Relaxed crystal structures

LaB3N (I4/mmm), relaxed in r2SCAN:
{"group": "I4/mmm", "cell": {"a": 4.064, "c": 14.467}, "sites": [["La", "4e", 0, 0, 0.3474], ["N", "4e", 0, 0, 0.186], ["B", "4e", 0, 0, 0.0869], ["B", "8i", 0.3006, 0, 0]]}

LiB3N (P-3m1), relaxed in r2SCAN:
{"group": "P-3m1", "cell": {"a": 4.181, "c": 5.211}, "sites": [["Li", "2d", "1/3", "2/3", 0.6378], ["N", "2d", "1/3", "2/3", 0.2477], ["B", "6i", 0.1365, 0.8635, 0.1424]]}

MgB3N (Immm), relaxed in r2SCAN:
{"group": "Immm", "cell": {"a": 4.212, "b": 4.023, "c": 10.495}, "sites": [["Mg", "4i", 0, 0, 0.3104], ["N", "4j", 0.5, 0, 0.3249], ["B", "4e", 0.3007, 0, 0], ["B", "8l", 0, 0.2092, 0.0831]]}

BAs3N (P1), relaxed in r2SCAN:
{"group": "P1", "cell": {"a": 10.791, "b": 8.633, "c": 21.09, "alpha": 93.66, "beta": 84.93, "gamma": 126.28}, "sites": [["B", "1a", 0, 0, 0], ["B", "1a", 0.2856, 0.2145, 0.0016], ["B", "1a", 0.5712, 0.4289, 0.0026], ["B", "1a", 0.8571, 0.6429, 0.0011], ["B", "1a", 0.1426, 0.8571, 0.0021], ["B", "1a", 0.428, 0.0716, 0.0038], ["B", "1a", 0.7142, 0.286, 0.0016], ["B", "1a", 0, 0.5001, 0.0007], ["B", "1a", 0.2852, 0.7143, 0.0034], ["B", "1a", 0.5711, 0.9286, 0.0026], ["B", "1a", 0.8571, 0.143, 0.0003], ["B", "1a", 0.1429, 0.3574, 0.0005], ["B", "1a", 0.4284, 0.5717, 0.0022], ["B", "1a", 0.7141, 0.7858, 0.0018], ["N", "1a", 0.1432, 0.024, 0.0009], ["N", "1a", 0.4285, 0.2384, 0.003], ["N", "1a", 0.7144, 0.4527, 0.0019], ["N", "1a", 0.0004, 0.667, 0.0008], ["N", "1a", 0.2854, 0.8813, 0.0049], ["N", "1a", 0.5714, 0.0956, 0.0028], ["N", "1a", 0.8576, 0.3098, -0.0001], ["N", "1a", 0.143, 0.5241, 0.0017], ["N", "1a", 0.4285, 0.7385, 0.0032], ["N", "1a", 0.7145, 0.9527, 0.0019], ["N", "1a", 0.0005, 0.1669, -0.0007], ["N", "1a", 0.2861, 0.3813, 0.0008], ["N", "1a", 0.5715, 0.5956, 0.0026], ["N", "1a", 0.8575, 0.8098, 0.001], ["As", "1a", 0.093, 0.1457, 0.1613], ["As", "1a", 0.9233, 0.7867, 0.1761], ["As", "1a", 0.4314, 0.1571, 0.1834], ["As", "1a", 0.2571, 0.7995, 0.1954], ["As", "1a", 0.7584, 0.157, 0.1823], ["As", "1a", 0.5893, 0.7986, 0.1928], ["As", "1a", 0.2887, 0.2691, 0.2386], ["As", "1a", 0.9838, 0.2633, 0.2392], ["As", "1a", 0.0356, 0.7388, 0.2619], ["As", "1a", 0.7279, 0.732, 0.2585], ["As", "1a", 0.5944, 0.1842, 0.2667], ["As", "1a", 0.4236, 0.8243, 0.2762], ["As", "1a", 0.128, 0.0356, 0.3239], ["As", "1a", 0.8898, 0.0263, 0.323], ["As", "1a", 0.3652, 0.7666, 0.5557], ["As", "1a", 0.1964, 0.4095, 0.5736], ["As", "1a", 0.7057, 0.7646, 0.5362], ["As", "1a", 0.5364, 0.4087, 0.5518], ["As", "1a", 0.0315, 0.7546, 0.5354], ["As", "1a", 0.8591, 0.3986, 0.5513], ["As", "1a", 0.5585, 0.8199, 0.4717], ["As", "1a", 0.2516, 0.8108, 0.4694], ["As", "1a", 0.3058, 0.2893, 0.4966], ["As", "1a", 0.9987, 0.2818, 0.4966], ["As", "1a", 0.864, 0.7221, 0.4536], ["As", "1a", 0.692, 0.3641, 0.4684], ["As", "1a", 0.395, 0.5188, 0.4106], ["As", "1a", 0.1568, 0.5097, 0.4098], ["As", "1a", 0.4734, 0.3757, 0.8273], ["As", "1a", 0.3055, 1.0163, 0.8415], ["As", "1a", 0.8088, 0.363, 0.8139], ["As", "1a", 0.6426, 1.0035, 0.8205], ["As", "1a", 0.1465, 0.3679, 0.8062], ["As", "1a", 0.9705, 1.0105, 0.8178], ["As", "1a", 0.6739, 0.4333, 0.7476], ["As", "1a", 0.3661, 0.4239, 0.7394], ["As", "1a", 0.4174, 0.9008, 0.7639], ["As", "1a", 1.1115, 0.8944, 0.7636], ["As", "1a", 0.9773, 0.3499, 0.7282], ["As", "1a", 0.8099, 0.9884, 0.7344], ["As", "1a", 0.516, 0.1412, 0.6813], ["As", "1a", 0.2757, 0.1263, 0.6783]]}

BAs3N (P312), relaxed in r2SCAN:
{"group": "P312", "cell": {"a": 9.876, "c": 21.557}, "sites": [["N", "1a", 0, 0, 0], ["N", "3j", 0.25, 0.75, 0], ["N", "3j", 0.5, 0.5, 0], ["N", "3j", 0.75, 0.25, 0], ["N", "6l", 0.25, 0, -0.0001], ["B", "1c", "1/3", "2/3", 0], ["B", "3j", 0.0833, 0.9167, 0], ["B", "3j", 0.5833, 0.4167, 0], ["B", "3j", 0.8333, 0.1667, 0], ["B", "6l", 0.5833, 0.6667, 0], ["As", "2g", 0, 0, 0.1709], ["As", "6l", 0.1459, 0.4287, 0.1717], ["As", "6l", 0.8571, 0.5704, 0.1766], ["As", "2h", "1/3", "2/3", 0.2338], ["As", "6l", 0.4707, 0.0897, 0.2365], ["As", "6l", 0.1865, 0.2361, 0.2347], ["As", "2i", "2/3", "1/3", 0.3445], ["As", "6l", 0.9023, 0.5702, 0.3823], ["As", "6l", 0.0461, 0.4784, 0.4469], ["As", "6l", 0.8102, 0.7125, 0.4472]]}

LiB3N (P-3m1), relaxed in r2SCANh:
{"group": "P-3m1", "cell": {"a": 4.172, "c": 5.203}, "sites": [["Li", "2d", "1/3", "2/3", 0.6377], ["N", "2d", "1/3", "2/3", 0.2481], ["B", "6i", 0.1366, 0.8634, 0.1423]]}

BAs3N (P1), relaxed in r2SCAN:
{"group": "P1", "cell": {"a": 6.787, "b": 8.633, "c": 20.635, "alpha": 88.18, "beta": 90.68, "gamma": 70.27}, "sites": [["B", "1a", 0, 0, 0], ["B", "1a", 0.4001, 0.8999, 0.0003], ["B", "1a", 0.8002, 0.7997, 0.0007], ["B", "1a", 0.2002, 0.6998, -0.0001], ["B", "1a", 0.6002, 0.5999, -0.0006], ["B", "1a", 0.0001, 0.5, -0.0012], ["B", "1a", 0.4001, 0.4, -0.0008], ["B", "1a", 0.8001, 0.3, -0.001], ["B", "1a", 0.2, 0.2001, -0.0011], ["B", "1a", 0.6, 0.1, 0.0004], ["N", "1a", 0.1994, 0.0326, -0.0003], ["N", "1a", 0.5995, 0.9325, 0.0014], ["N", "1a", -0.0006, 0.8326, 0.0005], ["N", "1a", 0.3994, 0.7327, -0.0002], ["N", "1a", 0.7994, 0.6327, -0.0004], ["N", "1a", 0.1994, 0.5327, -0.0007], ["N", "1a", 0.5993, 0.4327, -0.0009], ["N", "1a", -0.0008, 0.3329, -0.0021], ["N", "1a", 0.3992, 0.2328, -0.0008], ["N", "1a", 0.7993, 0.1327, 0.0002], ["As", "1a", 1.0871, 0.1492, 0.1677], ["As", "1a", 0.2216, 0.8426, 0.1941], ["As", "1a", 0.5879, 0.1524, 0.1808], ["As", "1a", 0.7177, 0.8514, 0.2069], ["As", "1a", 0.2771, 0.2607, 0.2417], ["As", "1a", 0.8089, 0.2602, 0.2427], ["As", "1a", 0.4729, 0.8092, 0.2818], ["As", "1a", 1.005, 0.8089, 0.2815], ["As", "1a", 0.314, 0.0705, 0.3358], ["As", "1a", 0.9425, 0.0694, 0.3364], ["As", "1a", 1.0801, 0.6935, 0.5499], ["As", "1a", 0.2138, 0.3897, 0.5807], ["As", "1a", 0.5852, 0.6831, 0.5368], ["As", "1a", 0.7146, 0.3847, 0.5678], ["As", "1a", 0.2992, 0.7213, 0.4622], ["As", "1a", 0.8318, 0.721, 0.4617], ["As", "1a", 0.4954, 0.2719, 0.5071], ["As", "1a", 1.0272, 0.2713, 0.5078], ["As", "1a", 0.3648, 0.4558, 0.4111], ["As", "1a", 0.9929, 0.4548, 0.4117], ["As", "1a", 0.4374, 0.0287, 0.8317], ["As", "1a", 0.5661, 0.728, 0.8036], ["As", "1a", 0.9353, 0.0333, 0.8188], ["As", "1a", 1.0608, 0.7388, 0.7905], ["As", "1a", 0.6147, 0.1565, 0.7582], ["As", "1a", 0.1454, 0.1564, 0.7581], ["As", "1a", 0.802, 0.7145, 0.7157], ["As", "1a", 0.3355, 0.7142, 0.7158], ["As", "1a", 0.635, -0.0118, 0.6631], ["As", "1a", 0.2632, -0.0121, 0.6631]]}
